Relaxed crystal structures

RbLi2F3 (I4/mmm), relaxed in r2SCAN:
{"group": "I4/mmm", "cell": {"a": 3.857, "c": 9.775}, "sites": [["Rb", "2a", 0, 0, 0], ["Li", "4e", 0, 0, 0.3076], ["F", "2b", 0, 0, 0.5], ["F", "4d", 0, 0.5, 0.25]]}

CsLi3F4 (P-62c), relaxed in r2SCAN:
{"group": "P-62c", "cell": {"a": 5.239, "c": 10.305}, "sites": [["Cs", "2d", "2/3", "1/3", 0.25], ["Li", "2a", 0, 0, 0], ["Li", "4f", "1/3", "2/3", 0.0707], ["F", "2c", "1/3", "2/3", 0.25], ["F", "6g", 0.3398, 0, 0]]}

RbLi3F4 (P-62c), relaxed in r2SCAN:
{"group": "P-62c", "cell": {"a": 5.178, "c": 10.005}, "sites": [["Rb", "2d", "2/3", "1/3", 0.25], ["Li", "2a", 0, 0, 0], ["Li", "4f", "1/3", "2/3", 0.0702], ["F", "2c", "1/3", "2/3", 0.25], ["F", "6g", 0.3412, 0, 0]]}

Li3BrF2 (I4/mmm), relaxed in r2SCAN:
{"group": "I4/mmm", "cell": {"a": 3.742, "c": 10.521}, "sites": [["Br", "2a", 0, 0, 0], ["F", "4e", 0, 0, 0.3069], ["Li", "2b", 0, 0, 0.5], ["Li", "4d", 0, 0.5, 0.25]]}

Li3ClF2 (I4/mmm), relaxed in r2SCAN:
{"group": "I4/mmm", "cell": {"a": 3.642, "c": 10.302}, "sites": [["Cl", "2a", 0, 0, 0], ["F", "4e", 0, 0, 0.3089], ["Li", "2b", 0, 0, 0.5], ["Li", "4d", 0, 0.5, 0.25]]}

Li2(BF4)F (C2/m), relaxed in r2SCAN:
{"group": "C2/m", "cell": {"a": 9.179, "b": 6.023, "c": 7.406, "beta": 121.08}, "sites": [["Li", "4e", 0.25, 0.25, 0], ["Li", "4i", 0.0658, 0, 0.2075], ["B", "4i", 0.111, 0.5, 0.3028], ["F", "4i", 0.1591, 0, 0.0421], ["F", "4i", 0.1966, 0.5, 0.1915], ["F", "4i", 0.2258, 0.5, 0.5181], ["F", "8j", 0.0065, 0.31, 0.2461]]}

Li2(BF4)F (P-1), relaxed in r2SCAN:
{"group": "P-1", "cell": {"a": 4.959, "b": 5.717, "c": 6.599, "alpha": 104.21, "beta": 107.99, "gamma": 99.42}, "sites": [["Li", "1a", 0, 0, 0], ["Li", "1b", 0, 0, 0.5], ["Li", "2i", 0.2523, 0.6793, 0.7813], ["B", "2i", 0.3338, 0.6307, 0.2659], ["F", "2i", 0.1298, 0.9491, 0.7711], ["F", "2i", 0.5907, 0.7761, 0.437], ["F", "2i", 0.1048, 0.6038, 0.3509], ["F", "2i", 0.3722, 0.3928, 0.1754], ["F", "2i", 0.252, 0.7368, 0.0929]]}
